Relaxed surfaces of B9Fe9Al2 (Cmcm)

Miller indices refer to the conventional cell with roughly a = 2.9 Å, b = 81.8 Å, c = 2.9 Å. A slab's termination, or an adsorbate's site, needn't be the most stable one. Unless it was free, the lattice is the bulk crystal's, which may come from another functional.

A (010) slab (8 Al, 36 B and 36 Fe atoms, net moment 62.8 μB), relaxed in r2SCAN with the first 62 atoms held:
80
Lattice="2.8816 0 0 0 5.8144 0 0 0 55.0245" pbc="T T F"
Al 0 2.18 12.521
Al 0 5.088 12.521
Fe 1.441 0.727 14.129
Fe 1.441 3.634 14.129
B 0 2.18 14.768
B 0 5.088 14.768
B 0 0.727 15.727
B 0 3.634 15.727
Fe 1.441 2.18 16.371
Fe 1.441 5.088 16.371
Al 0 0.727 17.972
Al 0 3.634 17.972
Fe 1.441 2.18 19.586
Fe 1.441 5.088 19.586
B 0 0.727 20.209
B 0 3.634 20.209
B 0 2.18 21.193
B 0 5.088 21.193
Fe 1.441 0.727 21.825
Fe 1.441 3.634 21.825
Fe 0 2.18 23.407
Fe 0 5.088 23.407
B 1.441 0.727 24.018
B 1.441 3.634 24.018
B 1.441 2.18 25.031
B 1.441 5.088 25.031
Fe 0 0.727 25.635
Fe 0 3.634 25.635
Fe 1.441 2.18 27.221
Fe 1.441 5.088 27.221
B 0 0.727 27.827
B 0 3.634 27.827
B 0 2.18 28.841
B 0 5.088 28.841
Fe 1.441 0.727 29.443
Fe 1.441 3.634 29.443
Fe 0 2.18 31.033
Fe 0 5.088 31.033
B 1.441 0.727 31.635
B 1.441 3.634 31.635
B 1.441 2.18 32.649
B 1.441 5.088 32.649
Fe 0 0.727 33.255
Fe 0 3.634 33.255
Fe 1.441 2.18 34.841
Fe 1.441 5.088 34.841
B 0 0.727 35.445
B 0 3.634 35.445
B 0 2.18 36.458
B 0 5.088 36.458
Fe 1.441 0.727 37.069
Fe 1.441 3.634 37.069
Fe 0 2.18 38.651
Fe 0 5.088 38.651
B 1.441 0.727 39.283
B 1.441 3.634 39.283
B 1.441 2.18 40.266
B 1.441 5.088 40.266
Fe 0 0.727 40.89
Fe 0 3.634 40.89
Al 1.441 2.18 42.504
Al 1.441 5.088 42.504
Al 0 0.727 7.118
Fe 1.441 2.182 8.718
Fe 1.441 5.086 8.718
B 0 3.634 9.246
B 0 0.727 9.343
B 0 2.192 10.278
B 0 5.076 10.278
Fe 1.441 0.727 10.949
Fe 1.441 3.634 10.916
Fe 0 0.727 44.104
Fe 0 3.634 44.07
B 1.441 2.169 44.745
B 1.441 5.1 44.745
B 1.441 3.634 45.679
B 1.441 0.727 45.777
Fe 0 2.179 46.304
Fe 0 5.089 46.304
Al 1.441 3.634 47.904

A (010) slab (4 Al, 18 B and 18 Fe atoms, net moment 31.8 μB), relaxed in r2SCAN with the first 30 atoms held:
40
Lattice="2.8816 0 0 0 2.9072 0 0 0 53.4241" pbc="T T F"
Fe 0 2.18 12.525
B 1.441 0.727 13.165
B 1.441 2.18 14.126
Fe 0 0.727 14.766
Al 1.441 2.18 16.371
Fe 0 0.727 17.978
B 1.441 2.18 18.617
B 1.441 0.727 19.577
Fe 0 2.18 20.221
Al 1.441 0.727 21.821
Fe 0 2.18 23.436
B 1.441 0.727 24.059
B 1.441 2.18 25.043
Fe 0 0.727 25.675
Fe 1.441 2.18 27.256
B 0 0.727 27.868
B 0 2.18 28.88
Fe 1.441 0.727 29.484
Fe 0 2.18 31.071
B 1.441 0.727 31.677
B 1.441 2.18 32.691
Fe 0 0.727 33.293
Fe 1.441 2.18 34.882
B 0 0.727 35.485
B 0 2.18 36.499
Fe 1.441 0.727 37.104
Fe 0 2.18 38.691
B 1.441 0.727 39.295
B 1.441 2.18 40.308
Fe 0 0.727 40.919
Fe 0 0.727 7.153
B 1.441 2.18 7.641
B 1.441 0.727 8.659
Fe 0 2.18 9.332
Al 1.441 0.727 10.907
Fe 1.441 2.18 42.505
B 0 0.727 43.126
B 0 2.18 44.107
Fe 1.441 0.727 44.761
Al 0 2.18 46.368

A (010) slab with B3Fe3 beyond the crystal's formula (6 Al, 30 B and 30 Fe atoms, net moment 54.1 μB), relaxed in r2SCAN:
66
Lattice="2.8816 0 0 0 2.9072 0 0 0 79.5573" pbc="T T F"
Al 0 0.727 7.054
Fe 1.441 2.18 8.66
B 0 0.727 9.314
B 0 2.18 10.295
Fe 1.441 0.727 10.915
Fe 0 2.18 12.503
B 1.441 0.727 13.11
B 1.441 2.18 14.124
Fe 0 0.727 14.729
Fe 1.441 2.18 16.315
B 0 0.727 16.921
B 0 2.18 17.934
Fe 1.441 0.727 18.538
Fe 0 2.18 20.127
B 1.441 0.727 20.731
B 1.441 2.18 21.744
Fe 0 0.727 22.349
Fe 1.441 2.18 23.937
B 0 0.727 24.54
B 0 2.18 25.553
Fe 1.441 0.727 26.164
Fe 0 2.18 27.746
B 1.441 0.727 28.377
B 1.441 2.18 29.361
Fe 0 0.727 29.984
Al 1.441 2.18 31.6
Fe 0 0.727 33.201
B 1.441 2.18 33.844
B 1.441 0.727 34.805
Fe 0 2.18 35.443
Al 1.441 0.727 37.052
Fe 0 2.18 38.659
B 1.441 0.727 39.298
B 1.441 2.18 40.259
Fe 0 0.727 40.899
Al 1.441 2.18 42.506
Fe 0 0.727 44.114
B 1.441 2.18 44.753
B 1.441 0.727 45.713
Fe 0 2.18 46.356
Al 1.441 0.727 47.957
Fe 0 2.18 49.573
B 1.441 0.727 50.196
B 1.441 2.18 51.18
Fe 0 0.727 51.812
Fe 1.441 2.18 53.393
B 0 0.727 54.004
B 0 2.18 55.017
Fe 1.441 0.727 55.62
Fe 0 2.18 57.209
B 1.441 0.727 57.813
B 1.441 2.18 58.827
Fe 0 0.727 59.431
Fe 1.441 2.18 61.02
B 0 0.727 61.623
B 0 2.18 62.637
Fe 1.441 0.727 63.242
Fe 0 2.18 64.828
B 1.441 0.727 65.433
B 1.441 2.18 66.447
Fe 0 0.727 67.054
Fe 1.441 2.18 68.642
B 0 0.727 69.262
B 0 2.18 70.243
Fe 1.441 0.727 70.897
Al 0 2.18 72.503

A (010) slab with B15Fe15 beyond the crystal's formula (10 Al, 60 B and 60 Fe atoms, net moment 108.4 μB), relaxed in r2SCAN:
130
Lattice="2.8816 0 0 0 5.8144 0 0 0 79.5573" pbc="T T F"
Al 0 0.716 7.097
Fe 1.441 2.172 8.726
Fe 1.441 5.075 8.726
B 0 3.624 9.218
B 0 0.716 9.316
B 0 2.178 10.282
B 0 5.069 10.281
Fe 1.441 3.624 10.922
Fe 1.441 0.716 10.951
Fe 0 2.176 12.496
Fe 0 5.072 12.496
B 1.441 0.717 13.121
B 1.441 3.624 13.12
B 1.441 2.17 14.131
B 1.441 5.078 14.131
Fe 0 0.717 14.73
Fe 0 3.624 14.731
Fe 1.441 2.171 16.324
Fe 1.441 5.078 16.324
B 0 0.717 16.925
B 0 3.624 16.926
B 0 2.171 17.94
B 0 5.078 17.94
Fe 1.441 0.717 18.546
Fe 1.441 3.624 18.546
Fe 0 2.171 20.133
Fe 0 5.078 20.133
B 1.441 0.718 20.738
B 1.441 3.625 20.738
B 1.441 2.171 21.752
B 1.441 5.078 21.752
Fe 0 0.718 22.356
Fe 0 3.625 22.356
Fe 1.441 2.172 23.945
Fe 1.441 5.079 23.945
B 0 0.719 24.547
B 0 3.626 24.547
B 0 2.173 25.56
B 0 5.08 25.56
Fe 1.441 0.719 26.171
Fe 1.441 3.626 26.171
Fe 0 2.173 27.752
Fe 0 5.081 27.752
B 1.441 0.72 28.384
B 1.441 3.627 28.384
B 1.441 2.174 29.367
B 1.441 5.081 29.367
Fe 0 0.721 29.99
Fe 0 3.628 29.99
Al 1.441 2.175 31.604
Al 1.441 5.083 31.604
Fe 0 0.723 33.205
Fe 0 3.63 33.205
B 1.441 2.177 33.848
B 1.441 5.084 33.848
B 1.441 0.723 34.807
B 1.441 3.631 34.807
Fe 0 2.177 35.447
Fe 0 5.085 35.447
Al 1.441 0.725 37.053
Al 1.441 3.632 37.053
Fe 0 2.18 38.659
Fe 0 5.087 38.659
B 1.441 0.727 39.299
B 1.441 3.634 39.299
B 1.441 2.181 40.259
B 1.441 5.088 40.259
Fe 0 0.727 40.899
Fe 0 3.634 40.899
Al 1.441 2.182 42.504
Al 1.441 5.089 42.504
Fe 0 0.73 44.111
Fe 0 3.637 44.111
B 1.441 2.184 44.75
B 1.441 5.091 44.75
B 1.441 0.73 45.709
B 1.441 3.638 45.709
Fe 0 2.184 46.353
Fe 0 5.091 46.353
Al 1.441 0.732 47.953
Al 1.441 3.639 47.953
Fe 0 2.187 49.567
Fe 0 5.094 49.567
B 1.441 0.733 50.19
B 1.441 3.64 50.19
B 1.441 2.187 51.174
B 1.441 5.094 51.174
Fe 0 0.734 51.805
Fe 0 3.641 51.805
Fe 1.441 2.188 53.386
Fe 1.441 5.095 53.386
B 0 0.735 53.997
B 0 3.642 53.997
B 0 2.188 55.01
B 0 5.096 55.01
Fe 1.441 0.735 55.613
Fe 1.441 3.642 55.613
Fe 0 2.189 57.201
Fe 0 5.097 57.201
B 1.441 0.736 57.805
B 1.441 3.643 57.805
B 1.441 2.19 58.819
B 1.441 5.097 58.819
Fe 0 0.736 59.424
Fe 0 3.644 59.424
Fe 1.441 2.19 61.011
Fe 1.441 5.097 61.011
B 0 0.737 61.617
B 0 3.644 61.617
B 0 2.19 62.632
B 0 5.097 62.632
Fe 1.441 0.737 63.233
Fe 1.441 3.644 63.233
Fe 0 2.19 64.826
Fe 0 5.098 64.827
B 1.441 0.737 65.426
B 1.441 3.644 65.426
B 1.441 2.19 66.437
B 1.441 5.098 66.437
Fe 0 0.742 67.062
Fe 0 3.639 67.062
Fe 1.441 2.191 68.636
Fe 1.441 5.098 68.606
B 0 0.745 69.276
B 0 3.636 69.276
B 0 5.098 70.241
B 0 2.191 70.339
Fe 1.441 0.739 70.831
Fe 1.441 3.643 70.831
Al 0 5.098 72.461

A (010) slab with Al2B7Fe7 beyond the crystal's formula (8 Al, 34 B and 34 Fe atoms, net moment 60.4 μB), relaxed in r2SCAN:
76
Lattice="2.8816 0 0 0 2.9072 0 0 0 90.4575" pbc="T T F"
Al 0 2.18 7.068
Fe 1.441 0.727 8.666
B 0 2.18 9.335
B 0 0.727 10.291
Fe 1.441 2.18 10.927
Al 0 0.727 12.537
Fe 1.441 2.18 14.144
B 0 0.727 14.771
B 0 2.18 15.754
Fe 1.441 0.727 16.384
Fe 0 2.18 17.965
B 1.441 0.727 18.575
B 1.441 2.18 19.588
Fe 0 0.727 20.191
Fe 1.441 2.18 21.778
B 0 0.727 22.382
B 0 2.18 23.396
Fe 1.441 0.727 24
Fe 0 2.18 25.588
B 1.441 0.727 26.192
B 1.441 2.18 27.205
Fe 0 0.727 27.809
Fe 1.441 2.18 29.397
B 0 0.727 30
B 0 2.18 31.012
Fe 1.441 0.727 31.624
Fe 0 2.18 33.204
B 1.441 0.727 33.835
B 1.441 2.18 34.819
Fe 0 0.727 35.442
Al 1.441 2.18 37.056
Fe 0 0.727 38.655
B 1.441 2.18 39.299
B 1.441 0.727 40.259
Fe 0 2.18 40.897
Al 1.441 0.727 42.504
Fe 0 2.18 44.109
B 1.441 0.727 44.748
B 1.441 2.18 45.709
Fe 0 0.727 46.349
Al 1.441 2.18 47.954
Fe 0 0.727 49.56
B 1.441 2.18 50.199
B 1.441 0.727 51.159
Fe 0 2.18 51.802
Al 1.441 0.727 53.402
Fe 0 2.18 55.016
B 1.441 0.727 55.639
B 1.441 2.18 56.622
Fe 0 0.727 57.254
Fe 1.441 2.18 58.834
B 0 0.727 59.445
B 0 2.18 60.458
Fe 1.441 0.727 61.06
Fe 0 2.18 62.648
B 1.441 0.727 63.252
B 1.441 2.18 64.266
Fe 0 0.727 64.87
Fe 1.441 2.18 66.458
B 0 0.727 67.061
B 0 2.18 68.075
Fe 1.441 0.727 68.679
Fe 0 2.18 70.267
B 1.441 0.727 70.87
B 1.441 2.18 71.882
Fe 0 0.727 72.493
Fe 1.441 2.18 74.074
B 0 0.727 74.704
B 0 2.18 75.687
Fe 1.441 0.727 76.314
Al 0 2.18 77.921
Fe 1.441 0.727 79.53
B 0 2.18 80.167
B 0 0.727 81.122
Fe 1.441 2.18 81.791
Al 0 0.727 83.39

A (010) slab with Al2B3Fe5 beyond the crystal's formula (16 Al, 66 B and 68 Fe atoms, net moment 117.2 μB), relaxed in r2SCAN:
150
Lattice="2.8816 0 0 0 5.8144 0 0 0 90.4575" pbc="T T F"
Al 0 5.096 7.128
Al 0 2.189 7.704
Fe 1.441 0.609 8.74
Fe 1.441 3.769 8.74
B 0 5.096 9.39
B 0 0.84 10.223
B 0 3.538 10.223
Fe 1.441 2.189 10.882
Fe 1.441 5.096 10.93
Al 0 0.745 12.471
Al 0 3.633 12.471
Fe 1.441 2.189 14.116
Fe 1.441 5.096 14.11
B 0 0.735 14.719
B 0 3.642 14.719
B 0 2.188 15.708
B 0 5.096 15.704
Fe 1.441 0.735 16.348
Fe 1.441 3.642 16.348
Fe 0 2.188 17.922
Fe 0 5.095 17.922
B 1.441 0.734 18.539
B 1.441 3.642 18.539
B 1.441 2.188 19.551
B 1.441 5.095 19.551
Fe 0 0.734 20.152
Fe 0 3.641 20.152
Fe 1.441 2.187 21.744
Fe 1.441 5.094 21.744
B 0 0.733 22.347
B 0 3.64 22.347
B 0 2.187 23.362
B 0 5.094 23.362
Fe 1.441 0.733 23.968
Fe 1.441 3.64 23.969
Fe 0 2.186 25.557
Fe 0 5.093 25.557
B 1.441 0.732 26.164
B 1.441 3.639 26.164
B 1.441 2.185 27.178
B 1.441 5.093 27.178
Fe 0 0.731 27.784
Fe 0 3.639 27.784
Fe 1.441 2.184 29.374
Fe 1.441 5.091 29.374
B 0 0.73 29.978
B 0 3.638 29.978
B 0 2.184 30.991
B 0 5.091 30.991
Fe 1.441 0.73 31.604
Fe 1.441 3.637 31.604
Fe 0 2.183 33.187
Fe 0 5.09 33.187
B 1.441 0.729 33.819
B 1.441 3.636 33.819
B 1.441 2.183 34.804
B 1.441 5.09 34.804
Fe 0 0.729 35.428
Fe 0 3.636 35.428
Al 1.441 2.182 37.044
Al 1.441 5.09 37.044
Fe 0 0.728 38.646
Fe 0 3.635 38.646
B 1.441 2.182 39.291
B 1.441 5.089 39.291
B 1.441 0.728 40.251
B 1.441 3.635 40.251
Fe 0 2.181 40.891
Fe 0 5.089 40.891
Al 1.441 0.727 42.5
Al 1.441 3.635 42.5
Fe 0 2.181 44.107
Fe 0 5.088 44.107
B 1.441 0.727 44.748
B 1.441 3.634 44.748
B 1.441 2.18 45.71
B 1.441 5.088 45.71
Fe 0 0.727 46.35
Fe 0 3.634 46.35
Al 1.441 2.18 47.957
Al 1.441 5.087 47.957
Fe 0 0.726 49.566
Fe 0 3.633 49.566
B 1.441 2.179 50.206
B 1.441 5.086 50.206
B 1.441 0.725 51.167
B 1.441 3.633 51.167
Fe 0 2.179 51.811
Fe 0 5.086 51.811
Al 1.441 0.725 53.414
Al 1.441 3.632 53.414
Fe 0 2.178 55.03
Fe 0 5.085 55.03
B 1.441 0.724 55.653
B 1.441 3.632 55.653
B 1.441 2.178 56.638
B 1.441 5.085 56.638
Fe 0 0.724 57.271
Fe 0 3.631 57.271
Fe 1.441 2.177 58.853
Fe 1.441 5.084 58.853
B 0 0.723 59.466
B 0 3.63 59.466
B 0 2.177 60.48
B 0 5.084 60.48
Fe 1.441 0.723 61.084
Fe 1.441 3.63 61.084
Fe 0 2.176 62.674
Fe 0 5.083 62.674
B 1.441 0.722 63.279
B 1.441 3.629 63.279
B 1.441 2.175 64.294
B 1.441 5.083 64.294
Fe 0 0.722 64.9
Fe 0 3.629 64.9
Fe 1.441 2.174 66.489
Fe 1.441 5.082 66.489
B 0 0.72 67.095
B 0 3.628 67.095
B 0 2.174 68.11
B 0 5.081 68.11
Fe 1.441 0.72 68.714
Fe 1.441 3.627 68.714
Fe 0 2.173 70.306
Fe 0 5.08 70.306
B 1.441 0.719 70.906
B 1.441 3.627 70.906
B 1.441 2.173 71.918
B 1.441 5.08 71.918
Fe 0 0.719 72.536
Fe 0 3.626 72.536
Fe 1.441 2.172 74.11
Fe 1.441 5.08 74.11
B 0 3.626 74.749
B 0 0.719 74.753
B 0 2.172 75.738
B 0 5.079 75.738
Fe 1.441 0.719 76.348
Fe 1.441 3.626 76.341
Al 0 2.182 77.987
Al 0 5.07 77.987
Fe 1.441 0.718 79.528
Fe 1.441 3.625 79.575
B 0 2.276 80.235
B 0 4.975 80.234
B 0 0.718 81.068
Fe 1.441 2.045 81.718
Fe 1.441 5.206 81.718
Al 0 3.625 82.753
Al 0 0.718 83.33

A (010) slab with Al2B2Fe2 beyond the crystal's formula (6 Al, 20 B and 20 Fe atoms, net moment 35.3 μB), relaxed in r2SCAN:
46
Lattice="2.8816 0 0 0 2.9072 0 0 0 60.476" pbc="T T F"
Al 0 0.727 7.068
Fe 1.441 2.18 8.665
B 0 0.727 9.335
B 0 2.18 10.291
Fe 1.441 0.727 10.924
Al 0 2.18 12.538
Fe 1.441 0.727 14.138
B 0 2.18 14.78
B 0 0.727 15.739
Fe 1.441 2.18 16.381
Al 0 0.727 17.981
Fe 1.441 2.18 19.593
B 0 0.727 20.216
B 0 2.18 21.2
Fe 1.441 0.727 21.831
Fe 0 2.18 23.411
B 1.441 0.727 24.021
B 1.441 2.18 25.034
Fe 0 0.727 25.636
Fe 1.441 2.18 27.223
B 0 0.727 27.827
B 0 2.18 28.841
Fe 1.441 0.727 29.444
Fe 0 2.18 31.032
B 1.441 0.727 31.635
B 1.441 2.18 32.649
Fe 0 0.727 33.253
Fe 1.441 2.18 34.84
B 0 0.727 35.442
B 0 2.18 36.455
Fe 1.441 0.727 37.065
Fe 0 2.18 38.645
B 1.441 0.727 39.276
B 1.441 2.18 40.26
Fe 0 0.727 40.883
Al 1.441 2.18 42.495
Fe 0 0.727 44.095
B 1.441 2.18 44.737
B 1.441 0.727 45.696
Fe 0 2.18 46.338
Al 1.441 0.727 47.938
Fe 0 2.18 49.552
B 1.441 0.727 50.185
B 1.441 2.18 51.141
Fe 0 0.727 51.811
Al 1.441 2.18 53.408

A (010) slab with Al4B2Fe4 beyond the crystal's formula (12 Al, 38 B and 40 Fe atoms, net moment 66.6 μB), relaxed in r2SCAN:
90
Lattice="2.8816 0 0 0 5.8144 0 0 0 60.476" pbc="T T F"
Al 0 3.633 7.157
Al 0 0.726 7.733
Fe 1.441 2.306 8.769
Fe 1.441 4.961 8.769
B 0 3.633 9.418
B 0 2.08 10.256
B 0 5.187 10.256
Fe 1.441 0.726 10.904
Fe 1.441 3.633 10.957
Al 0 2.172 12.506
Al 0 5.095 12.506
Fe 1.441 0.726 14.138
Fe 1.441 3.633 14.131
B 0 2.18 14.762
B 0 5.087 14.762
B 0 0.726 15.727
B 0 3.633 15.722
Fe 1.441 2.179 16.372
Fe 1.441 5.088 16.372
Al 0 0.726 17.968
Al 0 3.634 17.966
Fe 1.441 2.18 19.587
Fe 1.441 5.087 19.587
B 0 0.726 20.206
B 0 3.634 20.206
B 0 2.18 21.191
B 0 5.087 21.191
Fe 1.441 0.726 21.824
Fe 1.441 3.634 21.824
Fe 0 2.18 23.404
Fe 0 5.087 23.404
B 1.441 0.727 24.017
B 1.441 3.634 24.017
B 1.441 2.18 25.029
B 1.441 5.087 25.029
Fe 0 0.727 25.632
Fe 0 3.634 25.632
Fe 1.441 2.18 27.221
Fe 1.441 5.087 27.22
B 0 0.727 27.825
B 0 3.634 27.825
B 0 2.18 28.839
B 0 5.088 28.839
Fe 1.441 0.727 29.444
Fe 1.441 3.634 29.444
Fe 0 2.18 31.032
Fe 0 5.088 31.032
B 1.441 0.727 31.637
B 1.441 3.634 31.637
B 1.441 2.181 32.651
B 1.441 5.088 32.651
Fe 0 0.727 33.255
Fe 0 3.634 33.255
Fe 1.441 2.181 34.844
Fe 1.441 5.088 34.844
B 0 0.727 35.447
B 0 3.634 35.447
B 0 2.181 36.459
B 0 5.088 36.459
Fe 1.441 0.727 37.072
Fe 1.441 3.634 37.072
Fe 0 2.181 38.652
Fe 0 5.088 38.652
B 1.441 0.727 39.285
B 1.441 3.634 39.285
B 1.441 2.181 40.27
B 1.441 5.088 40.27
Fe 0 0.727 40.889
Fe 0 3.634 40.889
Al 1.441 2.181 42.51
Al 1.441 5.088 42.508
Fe 0 0.727 44.104
Fe 0 3.635 44.103
B 1.441 5.088 44.749
B 1.441 2.181 44.754
B 1.441 0.727 45.714
B 1.441 3.635 45.714
Fe 0 2.181 46.345
Fe 0 5.088 46.338
Al 1.441 0.719 47.97
Al 1.441 3.642 47.97
Fe 0 2.181 49.519
Fe 0 5.088 49.572
B 1.441 0.627 50.22
B 1.441 3.735 50.22
B 1.441 2.181 51.058
Fe 0 0.853 51.707
Fe 0 3.509 51.707
Al 1.441 5.088 52.743
Al 1.441 2.181 53.319
